Relaxed structures from a DFT study of these cases:
- a 2-atom Al cluster on α-cristobalite SiO2(101) with 4.9 single silanols per nm²
- a single Al adatom on α-cristobalite SiO2(101) with 4.9 single silanols per nm²
- a 3-atom Al cluster on α-cristobalite SiO2(101) with 4.9 single silanols per nm²
- a 4-atom Al cluster on α-cristobalite SiO2(101) with 4.9 single silanols per nm²
- a 5-atom Al cluster on α-cristobalite SiO2(101) with 4.9 single silanols per nm²
- a 6-atom Al cluster on α-cristobalite SiO2(101) with 4.9 single silanols per nm²

They can include metastable forms and reference structures, such as a clean host or a free molecule. Learned potentials proposed many of the starting structures, and made any amorphous part.

A slab (Al4H16O64Si32), relaxed in r2SCAN+rVV10 with the first 40 atoms held:
116
Lattice="12.8567 0 0 -2.0524 12.6918 0 0 0 26.8" pbc="T T F"
H 7.08 2.814 2
H 3.353 5.987 2
H -0.375 9.16 2
H 8.755 12.333 2
H 1.73 0.184 2.474
H 10.859 3.357 2.474
H 7.132 6.53 2.474
H 3.405 9.703 2.474
O 5.86 1.102 3.332
O 2.133 4.275 3.332
O 11.262 7.448 3.332
O 7.535 10.621 3.332
Si 6.589 2.542 3.355
Si 2.862 5.715 3.355
Si -0.866 8.888 3.355
Si 8.264 12.061 3.355
Si 2.254 0.294 3.843
O 9.267 0.518 3.774
Si 11.383 3.467 3.843
O 5.539 3.691 3.774
Si 7.656 6.64 3.843
O 1.812 6.864 3.774
Si 3.929 9.813 3.843
O 10.941 10.037 3.774
O 0 2.816 3.898
O 9.129 5.989 3.898
O 5.402 9.162 3.898
O 1.675 12.335 3.898
Si 5.232 0.017 4.345
O 2.383 1.84 4.29
Si 1.505 3.19 4.345
O 11.512 5.013 4.29
Si 10.634 6.363 4.345
O 7.785 8.186 4.29
Si 6.907 9.536 4.345
O 4.058 11.359 4.29
O 7.806 2.578 4.414
O 4.078 5.75 4.414
O 0.351 8.923 4.414
O 9.48 12.096 4.414
Si 1.642 8.06 4.846
Si 10.783 11.239 4.85
Si 9.107 1.722 4.855
O 10.411 2.673 4.866
Si 5.377 4.893 4.856
O 6.681 5.849 4.864
O 2.95 9.015 4.869
O -0.771 12.194 4.866
O 5.248 0.647 5.831
O 1.549 3.827 5.824
O 10.685 7.018 5.816
O 6.897 10.163 5.844
O 1.365 7.445 6.309
O 10.612 10.654 6.346
O 8.926 1.168 6.366
O 5.202 4.318 6.355
O 0.221 2.05 7.217
O 9.331 5.239 7.173
Si 4.653 0.374 7.302
Si 0.928 3.506 7.275
Si 10.074 6.673 7.261
O 5.544 8.449 7.294
Si 6.332 9.853 7.328
O 1.897 11.61 7.318
O 3.612 1.535 7.702
O -0.144 4.649 7.655
O 8.999 7.804 7.672
O 3.439 6.899 7.818
Si 1.969 7.556 7.804
O 5.336 11.042 7.812
Si 9.486 1.348 7.88
Si 5.729 4.503 7.878
Si -1.692 10.796 7.861
O 10.955 0.713 8.03
O -0.212 10.178 8.036
O 7.214 3.894 8.051
O 2.13 9.11 8.22
O 9.596 2.895 8.326
Si 8.751 4.269 8.34
O 5.83 6.054 8.312
Si 4.895 7.379 8.338
O -1.601 12.341 8.315
O 5.864 0.421 8.374
Si 12.498 1.046 8.36
O 2.103 3.563 8.384
O 11.246 6.707 8.369
O 7.559 9.824 8.383
Si 1.335 10.502 8.352
Si 3.418 2.724 8.794
O 4.724 3.672 8.836
Si -0.324 5.814 8.769
O 0.982 6.769 8.815
Si 8.88 8.992 8.757
O 10.177 9.93 8.8
Si 5.131 12.297 8.8
O 8.459 0.563 8.854
O -0.183 1.777 9.803
O 8.913 5.053 9.767
O 4.694 8.02 9.793
O 1.622 11.135 9.836
H 9.758 4.933 10.22
O -0.698 5.166 10.21
H 8.615 7.249 10.187
O 8.744 8.214 10.236
H 0.63 1.595 10.288
O 3.066 2.124 10.262
H -0.292 4.326 10.448
H 5.405 8.385 10.362
H 3.912 11.402 10.447
O 4.797 11.797 10.364
H 1.284 10.649 10.595
H 3.758 1.703 10.776
Al 8.481 11.723 11.44
Al 8.123 9.261 11.871
Al 6.064 11.25 11.871
Al 5.817 8.927 12.797

A slab (Al4H16O64Si32), relaxed in r2SCAN+rVV10 with the first 40 atoms held:
116
Lattice="12.8567 0 0 -2.0524 12.6918 0 0 0 26.8" pbc="T T F"
H 7.08 2.814 2
H 3.353 5.987 2
H -0.375 9.16 2
H 8.755 12.333 2
H 1.73 0.184 2.474
H 10.859 3.357 2.474
H 7.132 6.53 2.474
H 3.405 9.703 2.474
O 5.86 1.102 3.332
O 2.133 4.275 3.332
O 11.262 7.448 3.332
O 7.535 10.621 3.332
Si 6.589 2.542 3.355
Si 2.862 5.715 3.355
Si -0.866 8.888 3.355
Si 8.264 12.061 3.355
Si 2.254 0.294 3.843
O 9.267 0.518 3.774
Si 11.383 3.467 3.843
O 5.539 3.691 3.774
Si 7.656 6.64 3.843
O 1.812 6.864 3.774
Si 3.929 9.813 3.843
O 10.941 10.037 3.774
O 0 2.816 3.898
O 9.129 5.989 3.898
O 5.402 9.162 3.898
O 1.675 12.335 3.898
Si 5.232 0.017 4.345
O 2.383 1.84 4.29
Si 1.505 3.19 4.345
O 11.512 5.013 4.29
Si 10.634 6.363 4.345
O 7.785 8.186 4.29
Si 6.907 9.536 4.345
O 4.058 11.359 4.29
O 7.806 2.578 4.414
O 4.078 5.75 4.414
O 0.351 8.923 4.414
O 9.48 12.096 4.414
Si 9.098 1.716 4.848
Si 5.381 4.893 4.849
O 10.408 2.666 4.868
O 6.681 5.85 4.866
Si 1.651 8.066 4.86
O 2.955 9.02 4.864
Si 10.779 11.239 4.856
O -0.773 12.194 4.865
O 5.28 0.669 5.818
O 1.503 3.8 5.844
O 10.667 7.007 5.822
O 6.934 10.173 5.827
O 8.83 1.123 6.322
O 5.208 4.307 6.347
O 1.474 7.52 6.373
O 10.59 10.681 6.361
O 9.311 5.282 7.248
O 5.547 8.461 7.248
O 1.83 11.615 7.187
Si 4.645 0.347 7.255
O 0.122 2.129 7.341
Si 0.882 3.551 7.313
Si 10.043 6.726 7.281
Si 6.301 9.893 7.28
O 3.58 1.511 7.63
O 8.994 7.901 7.643
O 5.261 11.072 7.649
O -0.098 4.761 7.711
Si 9.409 1.276 7.823
O 10.871 0.604 7.882
Si 5.757 4.493 7.861
Si 1.98 7.696 7.906
Si 11.091 10.855 7.893
O 7.228 3.884 8.068
O 3.457 7.079 8.103
O -0.278 10.255 8.076
O 9.587 2.83 8.22
O 5.828 6.044 8.28
O 2.092 9.254 8.34
O -1.655 12.406 8.339
O 5.795 0.395 8.384
Si 12.34 1.052 8.384
O 2.114 3.555 8.382
Si 8.781 4.22 8.361
O 11.218 6.776 8.386
Si 5.004 7.429 8.382
O 7.475 9.924 8.391
Si 1.258 10.633 8.352
Si 3.444 2.718 8.679
O 8.397 0.507 8.827
O 4.735 3.649 8.804
Si -0.334 5.923 8.826
Si 8.785 9.052 8.766
O 10.075 10.024 8.837
Si 5.058 12.224 8.772
O 0.957 6.899 8.867
O 8.981 4.857 9.841
O 1.432 11.437 9.771
O 12.204 1.69 9.853
O 5.207 8.098 9.851
H 3.185 0.975 10.14
O 3.205 1.951 10.171
H 9.862 4.774 10.231
H 6.096 8.03 10.224
O 8.416 8.386 10.204
H 2.283 11.316 10.216
O 4.684 11.568 10.211
O -0.727 5.315 10.27
H 0.028 1.682 10.549
H 8.928 7.628 10.501
H 5.158 10.779 10.492
H -0.072 4.84 10.816
Al 2.364 2.857 11.657
Al 2.851 5.354 11.899
Al 0.582 2.062 13.235
Al 1.203 4.477 13.542

A slab (Al4H16O64Si32), relaxed in r2SCAN+rVV10 with the first 40 atoms held:
116
Lattice="12.8567 0 0 -2.0524 12.6918 0 0 0 26.8" pbc="T T F"
H 7.08 2.814 2
H 3.353 5.987 2
H -0.375 9.16 2
H 8.755 12.333 2
H 1.73 0.184 2.474
H 10.859 3.357 2.474
H 7.132 6.53 2.474
H 3.405 9.703 2.474
O 5.86 1.102 3.332
O 2.133 4.275 3.332
O 11.262 7.448 3.332
O 7.535 10.621 3.332
Si 6.589 2.542 3.355
Si 2.862 5.715 3.355
Si -0.866 8.888 3.355
Si 8.264 12.061 3.355
Si 2.254 0.294 3.843
O 9.267 0.518 3.774
Si 11.383 3.467 3.843
O 5.539 3.691 3.774
Si 7.656 6.64 3.843
O 1.812 6.864 3.774
Si 3.929 9.813 3.843
O 10.941 10.037 3.774
O 0 2.816 3.898
O 9.129 5.989 3.898
O 5.402 9.162 3.898
O 1.675 12.335 3.898
Si 5.232 0.017 4.345
O 2.383 1.84 4.29
Si 1.505 3.19 4.345
O 11.512 5.013 4.29
Si 10.634 6.363 4.345
O 7.785 8.186 4.29
Si 6.907 9.536 4.345
O 4.058 11.359 4.29
O 7.806 2.578 4.414
O 4.078 5.75 4.414
O 0.351 8.923 4.414
O 9.48 12.096 4.414
Si 9.101 1.718 4.849
Si 5.38 4.893 4.849
O 10.409 2.67 4.867
O 6.681 5.849 4.866
Si 1.651 8.066 4.859
O 2.955 9.021 4.864
Si 10.779 11.237 4.854
O -0.775 12.194 4.866
O 5.25 0.672 5.822
O 1.523 3.816 5.832
O 10.663 6.998 5.829
O 6.931 10.174 5.826
O 8.863 1.137 6.335
O 5.203 4.303 6.344
O 10.585 10.66 6.349
O 1.471 7.514 6.37
O 5.533 8.471 7.249
O 1.816 11.621 7.204
Si 4.624 0.357 7.269
O 0.078 2.167 7.295
Si 0.876 3.571 7.286
O 9.284 5.29 7.257
Si 10.032 6.727 7.287
Si 6.292 9.901 7.279
O 8.997 7.914 7.649
O 5.26 11.088 7.643
O 3.559 1.512 7.676
O -0.109 4.787 7.654
Si 9.411 1.294 7.849
Si 5.739 4.494 7.861
Si 1.976 7.695 7.903
Si 11.091 10.853 7.877
O 10.875 0.634 7.97
O 7.208 3.873 8.074
O 3.45 7.073 8.102
O -0.286 10.242 8.071
O 9.584 2.85 8.258
O 5.827 6.048 8.265
O 2.09 9.251 8.33
O -1.644 12.414 8.274
O 5.789 0.404 8.382
Si 12.382 1.07 8.363
O 2.084 3.564 8.373
Si 8.752 4.233 8.372
O 11.197 6.752 8.407
Si 4.997 7.43 8.38
O 7.466 9.93 8.39
Si 1.248 10.626 8.361
Si 3.414 2.736 8.709
O 8.386 0.523 8.833
O 4.709 3.666 8.803
Si -0.334 5.914 8.807
Si 8.781 9.07 8.768
O 10.067 10.048 8.835
Si 5.05 12.233 8.771
O 0.944 6.904 8.864
O 5.203 8.095 9.849
O 1.405 11.403 9.791
O 12.552 1.615 9.874
O 8.932 4.88 9.851
H 12.287 2.502 10.14
H 3.048 1.067 10.227
O 3.174 2.032 10.227
H 9.812 4.837 10.245
O -0.681 5.204 10.221
H 6.086 8.016 10.232
O 8.414 8.414 10.21
H 2.256 11.302 10.238
O 4.68 11.574 10.208
H 8.954 7.691 10.54
H 5.167 10.799 10.502
H 0.026 4.993 10.871
Al 2.455 3.059 11.715
Al 2.799 5.574 11.718
Al 0.81 2.303 13.47
Al 1.269 4.775 13.519

A slab (Al4H16O64Si32), relaxed in r2SCAN+rVV10 with the first 40 atoms held:
116
Lattice="12.8567 0 0 -2.0524 12.6918 0 0 0 26.8" pbc="T T F"
H 7.08 2.814 2
H 3.353 5.987 2
H -0.375 9.16 2
H 8.755 12.333 2
H 1.73 0.184 2.474
H 10.859 3.357 2.474
H 7.132 6.53 2.474
H 3.405 9.703 2.474
O 5.86 1.102 3.332
O 2.133 4.275 3.332
O 11.262 7.448 3.332
O 7.535 10.621 3.332
Si 6.589 2.542 3.355
Si 2.862 5.715 3.355
Si -0.866 8.888 3.355
Si 8.264 12.061 3.355
Si 2.254 0.294 3.843
O 9.267 0.518 3.774
Si 11.383 3.467 3.843
O 5.539 3.691 3.774
Si 7.656 6.64 3.843
O 1.812 6.864 3.774
Si 3.929 9.813 3.843
O 10.941 10.037 3.774
O 0 2.816 3.898
O 9.129 5.989 3.898
O 5.402 9.162 3.898
O 1.675 12.335 3.898
Si 5.232 0.017 4.345
O 2.383 1.84 4.29
Si 1.505 3.19 4.345
O 11.512 5.013 4.29
Si 10.634 6.363 4.345
O 7.785 8.186 4.29
Si 6.907 9.536 4.345
O 4.058 11.359 4.29
O 7.806 2.578 4.414
O 4.078 5.75 4.414
O 0.351 8.923 4.414
O 9.48 12.096 4.414
Si 9.105 1.722 4.849
Si 1.643 8.061 4.845
Si 10.783 11.238 4.848
O 10.412 2.67 4.865
Si 5.378 4.892 4.855
O 6.68 5.85 4.862
O 2.95 9.015 4.867
O -0.773 12.195 4.866
O 5.243 0.657 5.825
O 1.542 3.801 5.837
O 10.694 7.022 5.814
O 6.896 10.165 5.844
O 1.384 7.448 6.312
O 10.616 10.64 6.339
O 8.902 1.166 6.353
O 5.216 4.316 6.353
O 9.391 5.209 7.162
Si 4.657 0.389 7.301
O 0.261 2.065 7.335
Si 0.973 3.517 7.316
Si 10.101 6.657 7.26
O 5.566 8.446 7.303
Si 6.348 9.851 7.333
O 1.901 11.625 7.313
O 3.622 1.549 7.71
O -0.093 4.67 7.688
O 9.002 7.764 7.68
Si 9.501 1.323 7.85
O 3.464 6.903 7.821
Si 2.001 7.573 7.801
Si -1.675 10.774 7.849
O 5.352 11.029 7.837
O 10.961 0.652 7.931
Si 5.767 4.495 7.87
O 7.258 3.89 8.015
O -0.19 10.166 8.008
O 2.168 9.13 8.2
O 5.888 0.425 8.348
O 9.635 2.864 8.31
Si 8.795 4.242 8.324
O 5.866 6.048 8.297
Si 4.926 7.367 8.341
Si 1.351 10.509 8.341
O -1.604 12.314 8.313
Si 12.476 1.008 8.376
O 2.167 3.594 8.399
O 11.272 6.716 8.367
O 7.591 9.819 8.37
Si 8.899 8.97 8.742
O 8.488 0.549 8.846
Si 3.472 2.729 8.826
O 4.781 3.667 8.839
Si -0.289 5.845 8.785
O 1.01 6.807 8.826
O 10.208 9.889 8.788
Si 5.143 12.307 8.794
O 8.953 5.025 9.752
O 4.734 7.986 9.808
O 1.616 11.14 9.828
O -0.257 1.685 9.851
H 9.801 4.913 10.202
O -0.668 5.228 10.239
H 8.626 7.252 10.201
O 8.752 8.219 10.237
O 3.304 2.137 10.318
H 5.439 8.397 10.347
O 4.804 11.853 10.374
H 2.468 1.714 10.53
H 3.875 11.59 10.496
H 12.137 1.191 10.553
H -0.157 4.482 10.564
H 1.287 10.65 10.586
Al 8.514 11.755 11.456
Al 8.162 9.291 11.84
Al 6.069 11.329 11.838
Al 5.872 9.03 12.786

A slab (Al4H16O64Si32), relaxed in r2SCAN+rVV10 with the first 40 atoms held:
116
Lattice="12.8567 0 0 -2.0524 12.6918 0 0 0 26.8" pbc="T T F"
H 7.08 2.814 2
H 3.353 5.987 2
H -0.375 9.16 2
H 8.755 12.333 2
H 1.73 0.184 2.474
H 10.859 3.357 2.474
H 7.132 6.53 2.474
H 3.405 9.703 2.474
O 5.86 1.102 3.332
O 2.133 4.275 3.332
O 11.262 7.448 3.332
O 7.535 10.621 3.332
Si 6.589 2.542 3.355
Si 2.862 5.715 3.355
Si -0.866 8.888 3.355
Si 8.264 12.061 3.355
Si 2.254 0.294 3.843
O 9.267 0.518 3.774
Si 11.383 3.467 3.843
O 5.539 3.691 3.774
Si 7.656 6.64 3.843
O 1.812 6.864 3.774
Si 3.929 9.813 3.843
O 10.941 10.037 3.774
O 0 2.816 3.898
O 9.129 5.989 3.898
O 5.402 9.162 3.898
O 1.675 12.335 3.898
Si 5.232 0.017 4.345
O 2.383 1.84 4.29
Si 1.505 3.19 4.345
O 11.512 5.013 4.29
Si 10.634 6.363 4.345
O 7.785 8.186 4.29
Si 6.907 9.536 4.345
O 4.058 11.359 4.29
O 7.806 2.578 4.414
O 4.078 5.75 4.414
O 0.351 8.923 4.414
O 9.48 12.096 4.414
Si 10.782 11.241 4.841
Si 9.105 1.721 4.852
O 10.411 2.672 4.867
Si 5.379 4.893 4.857
O 6.681 5.851 4.864
Si 1.647 8.062 4.853
O 2.952 9.018 4.867
O -0.773 12.195 4.868
O 5.243 0.647 5.834
O 1.533 3.803 5.837
O 10.669 7.022 5.819
O 6.91 10.165 5.834
O 1.423 7.468 6.336
O 10.587 10.636 6.321
O 8.908 1.154 6.355
O 5.215 4.327 6.36
O 9.36 5.221 7.186
Si 4.636 0.397 7.308
Si 0.948 3.546 7.317
Si 10.066 6.671 7.267
O 5.532 8.465 7.306
Si 6.309 9.873 7.299
O 1.868 11.64 7.322
O 0.202 2.112 7.351
O 3.614 1.576 7.7
O -0.097 4.726 7.67
O 8.961 7.782 7.687
O 5.307 11.071 7.72
Si 1.987 7.625 7.847
Si -1.702 10.795 7.825
Si 9.492 1.313 7.859
Si 5.75 4.512 7.883
O 10.951 0.65 7.979
O 3.449 6.957 7.959
O -0.234 10.154 7.982
O 7.236 3.899 8.052
O 2.146 9.183 8.242
O 9.61 2.857 8.312
Si 8.778 4.241 8.348
O 5.857 6.068 8.308
O -1.597 12.337 8.268
O 5.853 0.426 8.384
Si 12.472 1.022 8.395
O 2.14 3.609 8.404
O 11.232 6.742 8.378
Si 4.941 7.4 8.39
O 7.526 9.865 8.366
Si 1.286 10.544 8.362
Si 8.845 9.019 8.707
O 8.473 0.526 8.847
Si 3.449 2.747 8.825
O 4.75 3.699 8.847
Si -0.315 5.882 8.784
O 0.968 6.862 8.845
O 10.145 9.944 8.757
Si 5.121 12.291 8.753
O 8.961 4.998 9.784
O 1.471 11.191 9.844
O -0.218 1.662 9.877
O 4.873 8.037 9.868
H 9.832 4.91 10.196
O -0.699 5.236 10.225
O 8.648 8.387 10.244
O 3.287 2.146 10.312
H 8.662 7.421 10.336
O 4.877 11.679 10.295
H 5.608 8.438 10.356
H 2.462 1.703 10.53
H 0.825 10.987 10.531
H 3.947 11.472 10.492
H 12.379 1.088 10.629
H -0.173 4.503 10.557
Al 6.256 11.143 11.729
Al 8.299 9.705 11.766
Al 10.512 11.154 11.844
Al 8.361 12.381 12.378

A slab (Al4H16O64Si32), relaxed in r2SCAN+rVV10 with the first 40 atoms held:
116
Lattice="12.8567 0 0 -2.0524 12.6918 0 0 0 26.8" pbc="T T F"
H 7.08 2.814 2
H 3.353 5.987 2
H -0.375 9.16 2
H 8.755 12.333 2
H 1.73 0.184 2.474
H 10.859 3.357 2.474
H 7.132 6.53 2.474
H 3.405 9.703 2.474
O 5.86 1.102 3.332
O 2.133 4.275 3.332
O 11.262 7.448 3.332
O 7.535 10.621 3.332
Si 6.589 2.542 3.355
Si 2.862 5.715 3.355
Si -0.866 8.888 3.355
Si 8.264 12.061 3.355
Si 2.254 0.294 3.843
O 9.267 0.518 3.774
Si 11.383 3.467 3.843
O 5.539 3.691 3.774
Si 7.656 6.64 3.843
O 1.812 6.864 3.774
Si 3.929 9.813 3.843
O 10.941 10.037 3.774
O 0 2.816 3.898
O 9.129 5.989 3.898
O 5.402 9.162 3.898
O 1.675 12.335 3.898
Si 5.232 0.017 4.345
O 2.383 1.84 4.29
Si 1.505 3.19 4.345
O 11.512 5.013 4.29
Si 10.634 6.363 4.345
O 7.785 8.186 4.29
Si 6.907 9.536 4.345
O 4.058 11.359 4.29
O 7.806 2.578 4.414
O 4.078 5.75 4.414
O 0.351 8.923 4.414
O 9.48 12.096 4.414
Si 9.1 1.719 4.854
O 10.411 2.667 4.867
Si 5.378 4.892 4.851
O 6.681 5.849 4.866
Si 1.648 8.064 4.852
O 2.954 9.016 4.866
Si 10.782 11.24 4.851
O -0.774 12.195 4.867
O 5.262 0.668 5.818
O 1.539 3.789 5.844
O 10.677 7.009 5.824
O 6.917 10.174 5.829
O 5.192 4.318 6.348
O 1.429 7.482 6.343
O 8.864 1.165 6.353
O 10.602 10.668 6.355
O 9.338 5.215 7.186
O 5.518 8.471 7.243
O 1.863 11.622 7.232
Si 4.645 0.377 7.277
O 0.162 2.105 7.329
Si 0.943 3.524 7.318
Si 10.064 6.657 7.266
Si 6.287 9.893 7.286
O 3.594 1.541 7.657
O -0.088 4.72 7.666
O 8.971 7.788 7.668
O 5.293 11.078 7.712
Si 9.415 1.3 7.87
Si 5.713 4.495 7.871
Si 1.974 7.645 7.859
Si -1.718 10.827 7.876
O 10.885 0.644 7.956
O 7.2 3.89 8.043
O 3.439 6.983 7.998
O -0.235 10.24 8.063
O 9.559 2.847 8.333
Si 8.739 4.236 8.342
O 5.829 6.053 8.293
Si 4.959 7.413 8.34
O 2.126 9.199 8.268
O 7.519 9.873 8.35
O 5.827 0.415 8.372
Si 12.389 1.052 8.382
O 2.118 3.551 8.425
O 11.219 6.715 8.389
Si 1.313 10.591 8.361
O -1.677 12.363 8.359
Si 8.831 9.024 8.681
Si 3.438 2.684 8.805
O 4.701 3.696 8.832
Si -0.314 5.866 8.785
O 0.953 6.867 8.846
O 10.135 9.937 8.798
Si 5.061 12.242 8.825
O 8.421 0.507 8.865
O 5.15 8.186 9.749
O 12.471 1.774 9.837
O 8.901 5.027 9.769
O 1.479 11.277 9.826
H 9.757 4.929 10.207
O -0.672 5.199 10.223
H 8.513 7.333 10.185
O 8.557 8.307 10.194
H 2.367 11.274 10.211
H 3.127 1.079 10.33
O 3.293 2.025 10.27
O 4.652 11.641 10.266
H -0.212 4.389 10.465
H 12.168 1.262 10.597
H 5.117 7.754 10.609
H 5.302 11.173 10.823
Al 7.757 9.28 11.649
Al 8.22 11.781 11.772
Al 6.165 8.564 13.446
Al 6.736 10.987 13.598

A slab (Al4H16O64Si32), relaxed in r2SCAN+rVV10 with the first 40 atoms held:
116
Lattice="12.8567 0 0 -2.0524 12.6918 0 0 0 26.8" pbc="T T F"
H 7.08 2.814 2
H 3.353 5.987 2
H -0.375 9.16 2
H 8.755 12.333 2
H 1.73 0.184 2.474
H 10.859 3.357 2.474
H 7.132 6.53 2.474
H 3.405 9.703 2.474
O 5.86 1.102 3.332
O 2.133 4.275 3.332
O 11.262 7.448 3.332
O 7.535 10.621 3.332
Si 6.589 2.542 3.355
Si 2.862 5.715 3.355
Si -0.866 8.888 3.355
Si 8.264 12.061 3.355
Si 2.254 0.294 3.843
O 9.267 0.518 3.774
Si 11.383 3.467 3.843
O 5.539 3.691 3.774
Si 7.656 6.64 3.843
O 1.812 6.864 3.774
Si 3.929 9.813 3.843
O 10.941 10.037 3.774
O 0 2.816 3.898
O 9.129 5.989 3.898
O 5.402 9.162 3.898
O 1.675 12.335 3.898
Si 5.232 0.017 4.345
O 2.383 1.84 4.29
Si 1.505 3.19 4.345
O 11.512 5.013 4.29
Si 10.634 6.363 4.345
O 7.785 8.186 4.29
Si 6.907 9.536 4.345
O 4.058 11.359 4.29
O 7.806 2.578 4.414
O 4.078 5.75 4.414
O 0.351 8.923 4.414
O 9.48 12.096 4.414
Si 10.776 11.236 4.849
Si 9.108 1.72 4.85
O 10.408 2.676 4.865
Si 5.378 4.893 4.859
O 6.681 5.847 4.862
Si 1.649 8.066 4.852
O 2.954 9.02 4.864
O -0.775 12.188 4.865
O 5.229 0.651 5.831
O 1.531 3.83 5.823
O 10.659 6.996 5.827
O 6.943 10.184 5.821
O 8.935 1.138 6.35
O 10.543 10.642 6.33
O 5.194 4.351 6.372
O 1.452 7.5 6.352
O 0.148 2.12 7.248
O 9.259 5.288 7.246
O 5.544 8.439 7.188
O 1.752 11.662 7.247
Si 4.584 0.387 7.286
Si 0.895 3.557 7.277
Si 10.016 6.719 7.276
Si 6.303 9.865 7.257
O -0.145 4.743 7.63
O 8.979 7.905 7.632
O 5.236 11.025 7.635
O 3.6 1.591 7.693
Si 11.077 10.809 7.848
Si 9.456 1.322 7.874
Si 5.688 4.522 7.909
Si 1.947 7.681 7.883
O -0.314 10.151 7.989
O 10.929 0.721 8.098
O 7.166 3.912 8.107
O 3.432 7.08 8.074
O -1.622 12.366 8.238
O 9.527 2.873 8.294
O 5.796 6.079 8.346
O 2.063 9.238 8.307
Si 1.196 10.603 8.348
O 5.807 0.375 8.357
Si 12.483 1.068 8.374
O 2.066 3.602 8.385
Si 8.712 4.264 8.386
O 11.185 6.752 8.393
Si 4.968 7.46 8.354
O 7.456 9.911 8.384
Si 5.079 12.234 8.681
O 8.425 0.473 8.802
Si 3.369 2.743 8.82
Si -0.359 5.883 8.763
O 0.924 6.867 8.833
Si 8.77 9.044 8.766
O 10.048 10.032 8.827
O 4.661 3.72 8.86
O -0.159 1.714 9.847
O 8.917 4.951 9.847
O 5.131 8.264 9.773
O 1.352 11.383 9.751
H 4.797 10.495 10.137
H 0.735 1.661 10.213
H 9.8 4.865 10.231
O -0.716 5.208 10.198
H 5.984 8.157 10.217
O 8.408 8.367 10.197
O 4.813 11.47 10.168
O 2.967 2.13 10.258
H 8.82 7.526 10.419
H -0.217 4.435 10.476
H 1.45 10.966 10.618
H 3.613 1.645 10.808
Al 3.942 12.364 11.647
Al 6.462 2.163 11.893
Al 2.321 11.524 13.379
Al 4.912 1.265 13.613

A slab (Al4H16O64Si32), relaxed in r2SCAN+rVV10 with the first 40 atoms held:
116
Lattice="12.8567 0 0 -2.0524 12.6918 0 0 0 26.8" pbc="T T F"
H 7.08 2.814 2
H 3.353 5.987 2
H -0.375 9.16 2
H 8.755 12.333 2
H 1.73 0.184 2.474
H 10.859 3.357 2.474
H 7.132 6.53 2.474
H 3.405 9.703 2.474
O 5.86 1.102 3.332
O 2.133 4.275 3.332
O 11.262 7.448 3.332
O 7.535 10.621 3.332
Si 6.589 2.542 3.355
Si 2.862 5.715 3.355
Si -0.866 8.888 3.355
Si 8.264 12.061 3.355
Si 2.254 0.294 3.843
O 9.267 0.518 3.774
Si 11.383 3.467 3.843
O 5.539 3.691 3.774
Si 7.656 6.64 3.843
O 1.812 6.864 3.774
Si 3.929 9.813 3.843
O 10.941 10.037 3.774
O 0 2.816 3.898
O 9.129 5.989 3.898
O 5.402 9.162 3.898
O 1.675 12.335 3.898
Si 5.232 0.017 4.345
O 2.383 1.84 4.29
Si 1.505 3.19 4.345
O 11.512 5.013 4.29
Si 10.634 6.363 4.345
O 7.785 8.186 4.29
Si 6.907 9.536 4.345
O 4.058 11.359 4.29
O 7.806 2.578 4.414
O 4.078 5.75 4.414
O 0.351 8.923 4.414
O 9.48 12.096 4.414
Si 5.376 4.89 4.845
Si 1.642 8.065 4.848
Si 9.102 1.718 4.858
O 10.406 2.672 4.862
O 6.68 5.846 4.867
O 2.95 9.016 4.866
Si 10.775 11.232 4.857
O -0.772 12.182 4.851
O 5.288 0.716 5.793
O 1.615 3.851 5.809
O 10.631 6.991 5.84
O 6.943 10.105 5.865
O 5.176 4.279 6.325
O 1.375 7.517 6.345
O 10.569 10.647 6.345
O 8.904 1.154 6.364
O -0.037 2.419 7.229
O 5.385 8.465 7.216
Si 4.77 0.499 7.291
Si 0.943 3.693 7.255
O 9.375 5.209 7.282
Si 10.047 6.686 7.308
Si 6.256 9.825 7.298
O 2.099 11.7 7.364
O 0.044 4.992 7.545
O 5.306 11.084 7.647
O 3.666 1.599 7.671
O 8.959 7.796 7.746
Si 5.699 4.502 7.837
Si 1.936 7.669 7.85
O -0.145 10.366 7.813
Si -1.673 11.036 7.816
O -1.39 12.671 7.815
O 10.989 0.672 7.943
Si 9.493 1.267 7.873
O 3.355 6.921 7.941
O 7.181 3.887 8.009
Si 12.511 1.177 8.208
O 5.787 6.067 8.199
O 2.191 9.228 8.225
Si 1.36 10.595 8.242
O 6.013 0.601 8.313
Si 4.856 7.382 8.309
O 9.539 2.811 8.361
O 2.083 3.576 8.398
Si 8.718 4.197 8.366
O 11.207 6.779 8.43
O 7.346 9.68 8.506
Si 5.124 12.257 8.745
Si 3.417 2.744 8.787
O 4.679 3.753 8.837
Si -0.301 5.965 8.784
O 8.555 0.396 8.872
O 0.903 7.04 8.92
Si 8.324 8.505 9.052
O -0.143 1.735 9.725
O 8.747 4.918 9.837
O 4.864 8.029 9.798
O 1.384 11.159 9.856
H 7.805 6.54 10.017
O 7.479 7.458 9.964
O -0.593 5.125 10.138
O 9.419 9.144 10.072
Al 10.385 10.683 10.086
O 4.57 11.596 10.135
O 3.251 1.961 10.194
H -0.244 4.23 10.218
H 5.713 7.851 10.238
H 2.27 11.437 10.162
H 9.597 5.024 10.285
H -0.036 1.055 10.412
H 4.898 10.718 10.358
H 2.932 2.421 10.972
Al -0.11 11.293 11.123
Al 10.424 8.315 11.587
Al 10.845 11.022 12.585
